Relaxed structures: CaAuF5

In CaAuF5, every Ca atom was replaced by Cd, Ba or Pb. Each began in the structure of CaAuF5, and the atoms and the lattice relaxed within its symmetry.

CaAuF5 (P-1), relaxed in r2SCAN:
{"group": "P-1", "cell": {"a": 4.289, "b": 5.087, "c": 5.956, "alpha": 93.35, "beta": 101.63, "gamma": 109.63}, "sites": [["Au", "1g", 0, 0.5, 0.5], ["Ca", "1a", 0, 0, 0], ["F", "1d", 0.5, 0, 0], ["F", "2i", 0.1053, 0.3838, 0.799], ["F", "2i", 0.202, 0.258, 0.3701]]}

CaAuF5 (P-1), relaxed in HSE06:
{"group": "P-1", "cell": {"a": 4.315, "b": 5.478, "c": 5.917, "alpha": 93.34, "beta": 101.42, "gamma": 106.83}, "sites": [["Au", "1g", 0, 0.5, 0.5], ["Ca", "1a", 0, 0, 0], ["F", "1d", 0.5, 0, 0], ["F", "2i", 0.0649, 0.3373, 0.7751], ["F", "2i", 0.1914, 0.2806, 0.3474]]}

CaAuF5 (P-1), relaxed in PBE0+SOC:
{"group": "P-1", "cell": {"a": 4.316, "b": 5.495, "c": 5.914, "alpha": 93.37, "beta": 101.53, "gamma": 106.89}, "sites": [["Au", "1g", 0, 0.5, 0.5], ["Ca", "1a", 0, 0, 0], ["F", "1d", 0.5, 0, 0], ["F", "2i", 0.063, 0.3341, 0.7734], ["F", "2i", 0.1918, 0.2828, 0.3457]]}

CdAuF5 (P-1), relaxed in r2SCAN:
{"group": "P-1", "cell": {"a": 4.186, "b": 4.94, "c": 5.913, "alpha": 93.08, "beta": 101.42, "gamma": 108.39}, "sites": [["Au", "1g", 0, 0.5, 0.5], ["Cd", "1a", 0, 0, 0], ["F", "1d", 0.5, 0, 0], ["F", "2i", 0.1218, 0.399, 0.8083], ["F", "2i", 0.2073, 0.2431, 0.3751]]}

PbAuF5 (P-1), relaxed in HSE06:
{"group": "P-1", "cell": {"a": 4.654, "b": 5.68, "c": 6.25, "alpha": 93.36, "beta": 101.99, "gamma": 106.06}, "sites": [["Au", "1g", 0, 0.5, 0.5], ["F", "1d", 0.5, 0, 0], ["F", "2i", 0.0535, 0.348, 0.766], ["F", "2i", 0.1804, 0.2834, 0.3632], ["Pb", "1a", 0, 0, 0]]}

PbAuF5 (P-1), relaxed in PBE0+SOC:
{"group": "P-1", "cell": {"a": 4.653, "b": 5.729, "c": 6.229, "alpha": 93.33, "beta": 101.82, "gamma": 106.7}, "sites": [["Au", "1g", 0, 0.5, 0.5], ["F", "1d", 0.5, 0, 0], ["F", "2i", 0.0511, 0.3451, 0.7644], ["F", "2i", 0.1799, 0.2871, 0.3607], ["Pb", "1a", 0, 0, 0]]}

CdAuF5 (P-1), held on the lattice of CaAuF5, relaxed in PBEsol (doubtful):
{"group": "P-1", "cell": {"a": 4.279, "b": 5.228, "c": 5.908, "alpha": 93.22, "beta": 101.07, "gamma": 108.0}, "sites": [["Au", "1g", 0, 0.5, 0.5], ["Cd", "1a", 0, 0, 0], ["F", "1d", 0.5, 0, 0], ["F", "2i", 0.0993, 0.3681, 0.795], ["F", "2i", 0.1955, 0.2621, 0.3576]]}

CdAuF5 (P-1), held on the lattice of CaAuF5, relaxed in r2SCAN:
{"group": "P-1", "cell": {"a": 4.29, "b": 5.084, "c": 5.957, "alpha": 93.38, "beta": 101.66, "gamma": 109.58}, "sites": [["Au", "1g", 0, 0.5, 0.5], ["Cd", "1a", 0, 0, 0], ["F", "1d", 0.5, 0, 0], ["F", "2i", 0.1077, 0.3799, 0.7984], ["F", "2i", 0.1999, 0.2582, 0.3651]]}

CdAuF5 (P-1), held on the lattice of CaAuF5, relaxed in HSE06:
{"group": "P-1", "cell": {"a": 4.315, "b": 5.478, "c": 5.915, "alpha": 93.33, "beta": 101.46, "gamma": 106.79}, "sites": [["Au", "1g", 0, 0.5, 0.5], ["Cd", "1a", 0, 0, 0], ["F", "1d", 0.5, 0, 0], ["F", "2i", 0.0694, 0.3387, 0.7769], ["F", "2i", 0.1877, 0.2781, 0.3454]]}
